Relaxed structures from a DFT study of these cases:
- tetrakis(dimethylamido)hafnium adsorbed on a full inhibitor layer of acetic acid (bound by AcOH + OH* → C2H3O2* + H2O; 3.8 per nm²) on a disordered RuO2 layer on Ru(0001), with 3.8 OH per nm² (a model of ruthenium's native oxide)
- the reaction [C2H3O2]* + Hf(NMe2)4 → NMe2* + [C2H3O2]Hf(NMe2)3* (Hf(NMe2)4 = tetrakis(dimethylamido)hafnium) at a full inhibitor layer of acetic acid (bound by AcOH + OH* → C2H3O2* + H2O; 3.8 per nm²) on a disordered RuO2 layer on Ru(0001), with 3.8 OH per nm² (a model of ruthenium's native oxide)
- the reaction Hf(NMe2)4 → C8H23HfN4* + H* (by C-H scission; Hf(NMe2)4 = tetrakis(dimethylamido)hafnium) at a full inhibitor layer of acetic acid (bound by AcOH + OH* → C2H3O2* + H2O; 3.8 per nm²) on a disordered RuO2 layer on Ru(0001), with 3.8 OH per nm² (a model of ruthenium's native oxide)
- tetrakis(dimethylamido)hafnium adsorbed on a full inhibitor layer of acetic acid (bound by AcOH + OH* → C2H3O2* + H2O; 3.8 per nm²), less one molecule per cell, on a disordered RuO2 layer on Ru(0001), with 3.8 OH per nm² (a model of ruthenium's native oxide)
- the reaction O-H* + Hf(NMe2)4 → O-Hf(NMe2)3* + HNMe2 (Hf(NMe2)4 = tetrakis(dimethylamido)hafnium) at a full inhibitor layer of acetic acid (bound by AcOH + OH* → C2H3O2* + H2O; 3.8 per nm²), less one molecule per cell, on a disordered RuO2 layer on Ru(0001), with 3.8 OH per nm² (a model of ruthenium's native oxide)

They can include metastable forms and reference structures, such as a clean host or a free molecule. Learned potentials proposed many of the starting structures, and made any amorphous part.

A slab (C18H40HfN4O40Ru91, net moment 3.6 μB), relaxed in r2SCAN+rVV10 with the first 25 atoms held:
194
Lattice="13.485 0 0 -6.7425 11.6784 0 0 0 27.5" pbc="T T F"
Ru 1.348 0.779 6
Ru 4.045 0.779 6
Ru 6.742 0.779 6
Ru 9.439 0.779 6
Ru 12.136 0.779 6
Ru 0 3.114 6
Ru 2.697 3.114 6
Ru 5.394 3.114 6
Ru 8.091 3.114 6
Ru 10.788 3.114 6
Ru -1.349 5.45 6
Ru 1.348 5.45 6
Ru 4.045 5.45 6
Ru 6.742 5.45 6
Ru 9.439 5.45 6
Ru -2.697 7.786 6
Ru 0 7.786 6
Ru 2.697 7.786 6
Ru 5.394 7.786 6
Ru 8.091 7.786 6
Ru -4.046 10.121 6
Ru -1.349 10.121 6
Ru 1.348 10.121 6
Ru 4.045 10.121 6
Ru 6.742 10.121 6
Ru 5.384 1.563 8.04
Ru -1.356 3.9 8.047
Ru 1.354 3.895 8.033
Ru 6.743 3.853 8.03
Ru 9.418 3.871 8.026
Ru -2.669 6.239 8.02
Ru -0.016 6.243 8.039
Ru 2.717 6.239 8.042
Ru 5.387 6.235 8.027
Ru 8.098 6.263 8.017
Ru -4.042 8.544 8.03
Ru 6.741 8.547 8.018
Ru 1.35 8.573 8.045
Ru -5.375 10.917 8.028
Ru -2.694 10.903 8.048
Ru 5.382 10.919 8.042
Ru 0.015 1.546 8.06
Ru 10.783 1.543 8.058
Ru 2.691 1.561 8.094
Ru 8.1 1.557 8.09
Ru 4.053 3.888 8.065
Ru -1.343 8.581 8.077
Ru 4.075 8.587 8.077
Ru -0.021 10.878 8.072
Ru 2.692 10.878 8.088
Ru 6.786 5.42 9.992
Ru 1.345 5.52 10.037
Ru 9.45 5.465 10
Ru 6.787 10.237 10.018
Ru 6.696 0.751 10.119
Ru 10.707 3.065 10.072
Ru -0.036 3.189 10.061
Ru 4.091 5.45 10.109
Ru -2.699 7.776 10.114
Ru -0.002 7.784 10.139
Ru 2.774 7.772 10.12
Ru -4.05 10.116 10.064
Ru 1.322 0.808 10.205
Ru 9.456 0.849 10.191
Ru 4.062 0.873 10.189
Ru 12.183 0.859 10.171
Ru 5.481 3.059 10.157
Ru 2.635 3.158 10.174
Ru -1.314 5.452 10.175
Ru 5.412 7.693 10.174
Ru 8.171 7.811 10.157
Ru 1.232 10.026 10.167
Ru -1.363 10.104 10.247
Ru 4.211 10.063 10.24
Ru 8.082 3.011 10.258
O 2.601 10.747 11.371
O 9.475 2.344 11.696
O -0.668 4.23 11.759
O 6.904 5.208 11.896
O 9.52 5.176 11.889
O 1.259 5.966 12.033
O -2.422 10.126 12.048
O 6.682 0.707 12.086
O 4.073 1.233 12.124
O 11.996 1.219 12.126
O 2.219 3.351 12.083
O 3.017 7.809 12.116
O 4.997 10.007 12.138
O 1.245 1.018 12.206
O 4.086 5.233 12.206
O 5.548 7.465 12.164
O 8.408 7.719 12.228
Ru 6.737 8.951 12.22
Ru 6.458 11.402 12.265
Ru -3.963 11.479 12.262
Ru 4.119 3.206 12.451
Ru 1.789 9.248 12.641
Ru 6.802 2.589 12.723
Ru -2.169 5.479 12.696
Ru -0.167 7.389 12.691
Ru -2.923 8.15 12.67
O -5.482 10.292 12.777
Ru -0.565 10.521 12.815
Ru 0.775 4.374 13.104
Ru 8.229 5.878 13.134
Ru 5.698 5.864 13.248
Ru 2.742 6.321 13.292
O 5.603 3.83 13.556
O 8.117 3.918 13.645
O -1.275 8.68 13.555
O 10.996 3.768 13.661
Ru 9.484 2.545 13.807
O -0.53 5.745 13.769
O -3.411 6.561 13.757
O 0.991 10.417 13.823
O 0.076 2.844 13.915
O 1.361 7.733 13.865
Ru 11.88 2.031 13.958
O 10.342 0.907 14.207
O 12.895 0.042 14.324
O 7.693 1.528 14.282
O -3.656 11.365 14.321
O 3.411 2.719 14.439
O 4.363 6.682 14.479
O -1.404 11.414 14.481
O 6.994 6.624 14.557
O 2.2 4.607 14.706
O 5.866 9.543 14.729
C 2.534 3.38 15.015
H 8.469 8.31 14.993
C -2.569 11.468 14.958
C 5.841 10.73 15.108
H 3.414 8.852 15.156
C 7.258 1.486 15.553
H 1.447 1.75 15.773
O 9.563 2.967 15.829
H -4.749 9.872 15.761
O 6.337 2.16 15.947
O 11.774 2.565 15.944
H 4.21 5.063 15.864
H 8.993 0.332 16.039
C -4.913 8.805 15.956
C 1.778 2.724 16.136
H 8.542 5.9 16.111
Hf 5.7 7.327 16.087
C 3.185 8.982 16.215
H 0.71 11.193 16.235
H 11.329 0.082 16.44
C 7.971 0.465 16.385
C 10.668 2.913 16.444
H 0.919 3.319 16.433
H 2.202 8.519 16.393
H 3.069 10.057 16.399
C -2.656 11.661 16.446
H -4.013 8.415 16.459
C 5.501 11.168 16.496
H 4.667 0.869 16.707
H 3.054 0.081 16.769
N 4.379 5.356 16.824
H 2.549 6.402 16.755
N 7.388 8.631 16.761
H 13.027 0.159 16.854
H -2.192 10.802 16.935
H 2.446 2.564 16.983
N 4.22 8.403 17.06
H 5.366 10.315 17.147
H 5.971 4.025 17.202
C 8.308 5.795 17.168
H 7.926 0.748 17.436
H 4.38 3.3 17.357
H 8.361 4.726 17.414
C 3.069 5.7 17.401
C 4.958 4.209 17.54
H 2.446 4.812 17.53
N 6.997 6.305 17.479
H 9.089 6.309 17.757
C 10.675 3.289 17.896
H 10.795 4.372 17.97
H -5.623 10.239 18.012
C 7.58 9.178 18.073
H 11.514 2.812 18.4
H 9.732 3.018 18.366
H 3.225 6.156 18.378
C 3.918 8.695 18.439
H 4.949 4.414 18.609
H 8.402 8.67 18.606
H 3.939 9.78 18.644
H 2.907 8.355 18.715
H 6.677 9.1 18.677
C 6.769 6.25 18.898
H 4.625 8.221 19.124
H 5.745 6.53 19.154
H 6.947 5.235 19.283
H 7.454 6.914 19.45

A slab (C16H33HfN3O40Ru91, net moment 1.9 μB), relaxed in r2SCAN+rVV10 with the first 25 atoms held:
184
Lattice="13.485 0 0 -6.7425 11.6784 0 0 0 27.5" pbc="T T F"
Ru 1.348 0.779 6
Ru 4.045 0.779 6
Ru 6.742 0.779 6
Ru 9.439 0.779 6
Ru 12.136 0.779 6
Ru 0 3.114 6
Ru 2.697 3.114 6
Ru 5.394 3.114 6
Ru 8.091 3.114 6
Ru 10.788 3.114 6
Ru -1.349 5.45 6
Ru 1.348 5.45 6
Ru 4.045 5.45 6
Ru 6.742 5.45 6
Ru 9.439 5.45 6
Ru -2.697 7.786 6
Ru 0 7.786 6
Ru 2.697 7.786 6
Ru 5.394 7.786 6
Ru 8.091 7.786 6
Ru -4.046 10.121 6
Ru -1.349 10.121 6
Ru 1.348 10.121 6
Ru 4.045 10.121 6
Ru 6.742 10.121 6
Ru 5.383 1.561 8.043
Ru 6.743 3.85 8.029
Ru -1.356 3.898 8.047
Ru 1.355 3.893 8.033
Ru 9.418 3.869 8.025
Ru -2.668 6.238 8.02
Ru -0.017 6.241 8.037
Ru 2.716 6.238 8.04
Ru 5.386 6.234 8.022
Ru 8.097 6.262 8.011
Ru -4.041 8.545 8.027
Ru 1.349 8.573 8.043
Ru 6.741 8.552 8.019
Ru -5.375 10.918 8.032
Ru -2.695 10.903 8.05
Ru 5.382 10.922 8.048
Ru 0.012 1.547 8.062
Ru 10.786 1.541 8.063
Ru 2.695 1.564 8.098
Ru 8.101 1.556 8.091
Ru 4.052 3.887 8.064
Ru -1.343 8.582 8.076
Ru 4.075 8.588 8.074
Ru -0.021 10.878 8.072
Ru 2.694 10.878 8.089
Ru 6.786 5.416 9.982
Ru 1.342 5.518 10.034
Ru 9.451 5.463 9.994
Ru 6.788 10.254 10.032
Ru 6.696 0.748 10.119
Ru 10.708 3.064 10.074
Ru -0.037 3.19 10.064
Ru 4.089 5.447 10.107
Ru -2.697 7.776 10.11
Ru -0.004 7.784 10.135
Ru 2.775 7.772 10.112
Ru 8.174 7.804 10.144
Ru -4.053 10.113 10.065
Ru 1.327 0.811 10.19
Ru 9.457 0.848 10.192
Ru 4.061 0.871 10.197
Ru 12.19 0.859 10.196
Ru 5.473 3.058 10.16
Ru 2.638 3.16 10.184
Ru -1.316 5.449 10.176
Ru 5.408 7.686 10.164
Ru 1.232 10.024 10.165
Ru -1.363 10.104 10.248
Ru 4.214 10.058 10.246
Ru 8.081 3.009 10.257
O 2.603 10.747 11.369
O 9.479 2.341 11.692
O -0.663 4.209 11.772
O 6.913 5.178 11.881
O 9.54 5.169 11.882
O 1.236 5.964 12.023
O -2.42 10.123 12.049
O 6.679 0.699 12.087
O 4.054 1.221 12.14
O 2.204 3.342 12.095
O 5.551 7.445 12.14
O 3.01 7.806 12.099
O 1.231 0.987 12.199
O 12 1.218 12.163
O 4.073 5.218 12.209
O 8.426 7.716 12.2
Ru 6.74 8.936 12.205
O 4.987 9.975 12.155
Ru 6.431 11.382 12.301
Ru -3.977 11.462 12.27
Ru 4.096 3.191 12.469
Ru 1.791 9.251 12.64
Ru 6.805 2.58 12.71
Ru -2.158 5.479 12.696
Ru -0.175 7.395 12.689
Ru -2.916 8.149 12.666
O -5.501 10.277 12.791
Ru -0.567 10.518 12.821
Ru 0.779 4.378 13.121
Ru 8.234 5.878 13.109
Ru 5.703 5.849 13.222
Ru 2.725 6.314 13.276
O 5.605 3.806 13.539
O 8.12 3.921 13.619
O -1.275 8.682 13.566
O 10.997 3.775 13.665
O -3.405 6.564 13.746
Ru 9.482 2.551 13.807
O -0.527 5.754 13.773
O 0.988 10.416 13.826
O 1.361 7.736 13.854
Ru 11.884 2.049 13.997
O 0.091 2.861 13.98
O 10.338 0.923 14.231
O 7.681 1.542 14.286
O -3.663 11.327 14.317
O 12.873 0.045 14.397
O 4.335 6.665 14.419
O 7.041 6.703 14.443
O 3.395 2.834 14.496
O -1.412 11.424 14.474
O 2.189 4.74 14.709
O 5.828 9.56 14.819
C -2.579 11.463 14.953
C 2.64 3.585 15.127
H 8.361 8.775 15.123
C 5.8 10.759 15.188
H 3.256 9.223 15.379
C 7.237 1.511 15.559
O 9.525 3.021 15.799
O 6.32 2.194 15.946
Hf 5.638 7.467 15.893
H 8.946 0.305 16.024
O 11.733 2.62 15.977
H 1.191 2.557 16.213
C -5.055 8.954 16.197
H 2.049 8.34 16.312
H -5.042 10.047 16.34
H 0.639 11.23 16.283
C 7.94 0.485 16.394
C 10.624 3.023 16.43
C 2.091 3.138 16.444
C 2.981 8.919 16.393
C -2.672 11.677 16.436
H 4.419 11.623 16.513
H -4.084 8.576 16.553
C 5.406 11.159 16.574
H 3.04 0.152 16.741
H 4.693 0.855 16.699
H 4.875 3.938 16.827
H 7.263 4.175 16.834
H 12.835 0.243 16.941
H 7.987 5.791 16.931
N 7.336 8.345 16.904
H -2.265 10.796 16.938
H 2.806 2.504 16.962
N 5.893 5.76 17.004
N 4.035 8.151 17.024
H 2.754 9.831 16.965
H 1.799 3.992 17.051
H 3.843 5.362 17.127
H 5.367 10.293 17.23
C 7.176 5.161 17.301
H 7.933 0.792 17.439
C 4.798 4.89 17.369
C 10.595 3.565 17.826
H 10.751 4.645 17.762
H 9.622 3.39 18.279
C 7.51 8.402 18.327
H 11.395 3.135 18.422
H 4.805 4.653 18.446
H 7.307 5.031 18.389
C 3.704 7.863 18.397
H 2.726 7.363 18.48
H 8.435 7.892 18.641
H 7.595 9.443 18.681
H 6.671 7.93 18.84
H 4.456 7.216 18.851
H 3.637 8.786 18.996

A slab (C18H40HfN4O40Ru91, net moment 1.4 μB), relaxed in r2SCAN+rVV10 with the first 25 atoms held:
194
Lattice="13.485 0 0 -6.7425 11.6784 0 0 0 27.5" pbc="T T F"
Ru 1.348 0.779 6
Ru 4.045 0.779 6
Ru 6.742 0.779 6
Ru 9.439 0.779 6
Ru 12.136 0.779 6
Ru 0 3.114 6
Ru 2.697 3.114 6
Ru 5.394 3.114 6
Ru 8.091 3.114 6
Ru 10.788 3.114 6
Ru -1.349 5.45 6
Ru 1.348 5.45 6
Ru 4.045 5.45 6
Ru 6.742 5.45 6
Ru 9.439 5.45 6
Ru -2.697 7.786 6
Ru 0 7.786 6
Ru 2.697 7.786 6
Ru 5.394 7.786 6
Ru 8.091 7.786 6
Ru -4.046 10.121 6
Ru -1.349 10.121 6
Ru 1.348 10.121 6
Ru 4.045 10.121 6
Ru 6.742 10.121 6
Ru 5.379 1.564 8.034
Ru -1.357 3.899 8.05
Ru 1.356 3.893 8.028
Ru 6.746 3.86 8.035
Ru 9.421 3.874 8.018
Ru -2.667 6.238 8.021
Ru -0.015 6.241 8.033
Ru 2.722 6.236 8.04
Ru 5.387 6.238 8.037
Ru 8.092 6.267 8.017
Ru -4.045 8.542 8.033
Ru 6.74 8.548 8.025
Ru 1.353 8.571 8.036
Ru -5.378 10.914 8.032
Ru -2.698 10.902 8.047
Ru 0.011 1.539 8.061
Ru 8.101 1.548 8.084
Ru 10.772 1.54 8.072
Ru 2.686 1.556 8.094
Ru 4.055 3.89 8.067
Ru -1.342 8.578 8.073
Ru 4.079 8.586 8.08
Ru -0.023 10.879 8.068
Ru 2.701 10.888 8.098
Ru 5.38 10.917 8.05
Ru 6.786 5.418 10
Ru 9.454 5.449 9.991
Ru 1.348 5.517 10.026
Ru 6.785 10.228 10.03
Ru 6.685 0.749 10.11
Ru 5.451 3.069 10.146
Ru 10.742 3.101 10.054
Ru -0.027 3.184 10.056
Ru 4.093 5.453 10.126
Ru -2.698 7.773 10.114
Ru 0.008 7.785 10.129
Ru 2.774 7.772 10.11
Ru -4.046 10.111 10.064
Ru 1.308 0.806 10.218
Ru 4.055 0.865 10.19
Ru 9.425 0.861 10.228
Ru 12.159 0.866 10.182
Ru 8.083 3.016 10.186
Ru 2.643 3.15 10.171
Ru -1.312 5.448 10.18
Ru 5.427 7.69 10.201
Ru 8.164 7.813 10.17
Ru 1.231 10.024 10.156
Ru -1.367 10.097 10.233
Ru 4.218 10.058 10.249
O 2.603 10.739 11.365
O -0.688 4.128 11.771
O 8.96 2.113 11.941
O 6.94 5.109 11.904
O 9.583 5.093 11.866
O 1.245 5.906 12.006
O -2.436 10.115 12.033
O 6.615 0.663 12.06
O 4.079 1.241 12.141
O 2.217 3.341 12.084
O 3.032 7.818 12.094
O 1.251 1.038 12.207
O 11.98 1.241 12.156
O 5.584 7.423 12.209
O 8.406 7.703 12.236
O 4.997 10.023 12.154
O 4.101 5.221 12.256
Ru 6.724 8.956 12.286
Ru 6.467 11.427 12.25
Ru -3.956 11.486 12.251
Ru 4.104 3.177 12.456
Ru -0.178 7.337 12.637
Ru 1.78 9.237 12.617
Ru 6.997 2.549 12.655
Ru -2.151 5.403 12.709
Ru -2.931 8.119 12.652
O -5.458 10.324 12.715
Ru -0.577 10.508 12.805
Ru 0.761 4.305 13.11
Ru 8.26 5.827 13.122
Ru 2.725 6.31 13.244
Ru 5.785 5.798 13.273
O 5.649 3.66 13.486
O -1.271 8.647 13.495
O 8.189 3.909 13.676
O -3.372 6.53 13.738
O 11.034 3.735 13.755
O -0.508 5.703 13.762
O 1.349 7.698 13.806
O 0.973 10.382 13.816
Ru 11.909 1.993 14.04
Ru 9.515 2.504 13.961
O 0.124 2.79 14.02
O 10.364 0.863 14.313
O 7.7 1.526 14.333
O -3.657 11.328 14.302
O 6.187 11.668 14.316
O 3.4 2.849 14.504
O 7.129 6.452 14.488
O 4.333 6.621 14.472
O 6.246 9.433 14.494
O -1.407 11.356 14.494
O 2.183 4.75 14.683
C 6.043 10.556 14.981
C -2.581 11.413 14.956
C 2.683 3.627 15.143
H 4.235 6.252 15.356
H -0.514 7.447 15.448
C 7.188 1.532 15.592
O 6.27 2.234 15.925
O 9.643 2.937 15.952
H 2.685 9.646 16.014
O 11.825 2.401 16.061
H 1.894 8.075 16.083
H 8.87 0.315 16.157
H -2.099 7.79 16.166
C -1.013 7.82 16.344
H -0.726 8.881 16.442
C 5.63 10.711 16.409
H 4.61 11.102 16.419
H 0.546 11.26 16.374
C -2.688 11.601 16.441
C 7.849 0.515 16.475
H 1.24 2.876 16.452
C 2.254 3.285 16.533
H -0.418 5.228 16.482
C 10.724 2.742 16.583
C 2.553 8.746 16.636
H 4.579 0.845 16.699
H 3.543 8.268 16.719
H -3.73 11.641 16.75
H 5.669 9.756 16.923
H -2.174 10.778 16.943
H 6.266 11.451 16.895
H 2.916 2.544 16.97
H 2.198 4.185 17.145
H -1.99 5.48 17.242
C -0.91 5.652 17.37
H 7.801 0.85 17.51
N -0.62 7.055 17.515
N 2 9.05 17.938
C 10.659 2.853 18.075
H -0.575 5.105 18.255
H 3.03 10.867 18.313
H 9.969 3.642 18.366
H 10.269 1.905 18.457
H 11.647 3.021 18.494
C 2.881 9.864 18.744
Hf 0.293 8.317 18.79
H 3.876 9.405 18.853
H -3.047 10.203 19.037
H 5.544 0.19 19.178
H 2.312 6.315 19.24
H -2.662 8.49 19.265
N -1.003 9.772 19.417
C -2.415 9.501 19.602
H 0.404 11.31 19.671
H 2.476 9.998 19.754
C -0.666 11.127 19.794
C 1.937 6.305 20.27
N 0.848 7.248 20.429
H 1.622 5.275 20.498
H -2.709 9.586 20.659
H -0.924 11.334 20.845
H 2.785 6.541 20.93
C 0.347 7.273 21.784
H -0.464 7.998 21.876
H -0.038 6.29 22.094
H 1.133 7.551 22.502

A slab (C18H40HfN4O40Ru91, net moment 2.5 μB), relaxed in r2SCAN+rVV10 with the first 25 atoms held:
194
Lattice="13.485 0 0 -6.7425 11.6784 0 0 0 27.5" pbc="T T F"
Ru 1.348 0.779 6
Ru 4.045 0.779 6
Ru 6.742 0.779 6
Ru 9.439 0.779 6
Ru 12.136 0.779 6
Ru 0 3.114 6
Ru 2.697 3.114 6
Ru 5.394 3.114 6
Ru 8.091 3.114 6
Ru 10.788 3.114 6
Ru -1.349 5.45 6
Ru 1.348 5.45 6
Ru 4.045 5.45 6
Ru 6.742 5.45 6
Ru 9.439 5.45 6
Ru -2.697 7.786 6
Ru 0 7.786 6
Ru 2.697 7.786 6
Ru 5.394 7.786 6
Ru 8.091 7.786 6
Ru -4.046 10.121 6
Ru -1.349 10.121 6
Ru 1.348 10.121 6
Ru 4.045 10.121 6
Ru 6.742 10.121 6
Ru 5.38 1.564 8.033
Ru 1.356 3.892 8.027
Ru 6.746 3.859 8.035
Ru 9.421 3.875 8.019
Ru -2.667 6.236 8.021
Ru -0.017 6.241 8.033
Ru 2.723 6.238 8.04
Ru 5.386 6.236 8.036
Ru 8.094 6.266 8.017
Ru -4.045 8.542 8.031
Ru 6.74 8.548 8.024
Ru 1.354 8.57 8.038
Ru -5.377 10.914 8.033
Ru -2.697 10.899 8.048
Ru 5.382 10.918 8.049
Ru 0.01 1.541 8.061
Ru 8.102 1.549 8.084
Ru 10.773 1.539 8.074
Ru 2.687 1.557 8.093
Ru -1.356 3.898 8.052
Ru 4.054 3.891 8.067
Ru -1.342 8.579 8.074
Ru 4.078 8.585 8.079
Ru -0.023 10.879 8.069
Ru 2.701 10.888 8.096
Ru 6.787 5.417 9.999
Ru 9.456 5.448 9.995
Ru 1.347 5.517 10.024
Ru 6.787 10.231 10.031
Ru 6.687 0.748 10.109
Ru 5.444 3.068 10.146
Ru 10.74 3.1 10.056
Ru -0.025 3.186 10.06
Ru 4.091 5.451 10.127
Ru -2.697 7.774 10.112
Ru 0.003 7.784 10.13
Ru 2.776 7.773 10.113
Ru -4.046 10.108 10.066
Ru 1.307 0.808 10.21
Ru 4.057 0.86 10.184
Ru 9.427 0.86 10.228
Ru 12.164 0.87 10.185
Ru 8.084 3.015 10.187
Ru 2.644 3.153 10.172
Ru -1.307 5.443 10.181
Ru 5.423 7.687 10.195
Ru 8.166 7.812 10.168
Ru 1.232 10.023 10.155
Ru -1.364 10.098 10.239
Ru 4.218 10.057 10.245
O 2.604 10.74 11.362
O -0.638 4.166 11.781
O 8.975 2.117 11.935
O 6.946 5.102 11.9
O 9.598 5.09 11.872
O 1.23 5.935 12.003
O -2.438 10.112 12.037
O 6.62 0.663 12.059
O 4.082 1.226 12.135
O 2.228 3.334 12.09
O 3.024 7.803 12.102
O 4.99 10.01 12.149
O 1.245 1.029 12.202
O 11.987 1.245 12.159
O 5.583 7.416 12.2
O 8.413 7.701 12.226
Ru -3.966 11.479 12.248
O 4.094 5.212 12.261
Ru 6.727 8.95 12.273
Ru 6.455 11.42 12.26
Ru 4.104 3.161 12.443
Ru 1.781 9.245 12.621
Ru 7.011 2.538 12.657
Ru -2.129 5.419 12.709
Ru -0.182 7.368 12.653
Ru -2.922 8.119 12.656
O -5.472 10.315 12.73
Ru -0.581 10.516 12.815
Ru 0.828 4.357 13.135
Ru 8.261 5.826 13.123
Ru 5.775 5.797 13.254
Ru 2.694 6.31 13.261
O 5.644 3.628 13.473
O -1.277 8.664 13.526
O 11.049 3.748 13.742
O 8.193 3.911 13.673
O -3.368 6.531 13.738
O -0.495 5.738 13.767
O 1.342 7.73 13.833
O 0.974 10.396 13.817
Ru 11.935 2.019 14.036
Ru 9.532 2.516 13.956
O 0.138 2.836 13.987
O 10.391 0.882 14.309
O 7.728 1.519 14.33
O -3.665 11.346 14.291
O 6.195 11.668 14.331
O 7.127 6.488 14.461
O 4.315 6.588 14.478
O 6.123 9.434 14.518
O -1.416 11.404 14.487
O 3.409 2.89 14.573
O 2.163 4.761 14.705
H 4.555 7.507 14.674
C -2.592 11.473 14.944
C 5.963 10.573 14.994
C 2.974 3.85 15.211
C 7.226 1.53 15.593
H -0.338 7.733 15.554
O 6.344 2.267 15.946
O 9.656 2.954 15.942
H -0.242 5.172 15.993
O 11.838 2.423 16.056
H 2.646 9.164 16.146
H 8.901 0.32 16.179
H 0.59 11.213 16.243
H 2.269 7.451 16.341
C 4.023 0.04 16.42
H -1.912 7.797 16.372
C 5.491 10.755 16.4
H 4.423 10.984 16.359
C 7.857 0.471 16.451
C -0.824 7.798 16.533
C 10.738 2.766 16.575
C 3.336 4.085 16.637
H 2.988 0.236 16.685
H 4.663 0.881 16.686
H 3.906 5.019 16.667
H -1.835 5.345 16.72
H 3.859 8.059 16.836
C 2.783 8.295 16.81
C -0.757 5.413 16.931
H 5.991 11.608 16.857
H 3.95 3.274 17.017
H -0.552 8.779 16.957
H 5.644 9.846 16.974
H -2.358 10.834 16.951
H 2.436 4.239 17.235
N -0.407 6.725 17.418
H 7.741 0.733 17.501
H -0.494 4.654 17.671
C 10.668 2.916 18.065
N 2.268 8.542 18.143
H 2.819 10.582 18.22
H 10.243 3.887 18.314
H 9.992 2.151 18.453
H 11.652 2.805 18.512
C 2.926 9.649 18.794
Hf 0.755 7.415 18.909
H 4.005 9.467 18.918
H -2.088 8.734 19.063
H 3.648 6.117 19.576
H 3.164 4.421 19.736
H 2.5 9.824 19.786
N 1.599 5.835 19.877
C -1.696 9.031 20.038
C 2.969 5.441 20.099
H -1.733 10.13 20.098
H 0.731 3.919 20.157
N -0.355 8.527 20.224
H -0.375 5.286 20.366
C 0.657 4.951 20.535
H -2.386 8.646 20.805
H 3.23 5.453 21.169
C 0.18 8.88 21.521
H 0.813 4.916 21.624
H 1.185 8.467 21.653
H 0.248 9.971 21.655
H -0.443 8.491 22.341
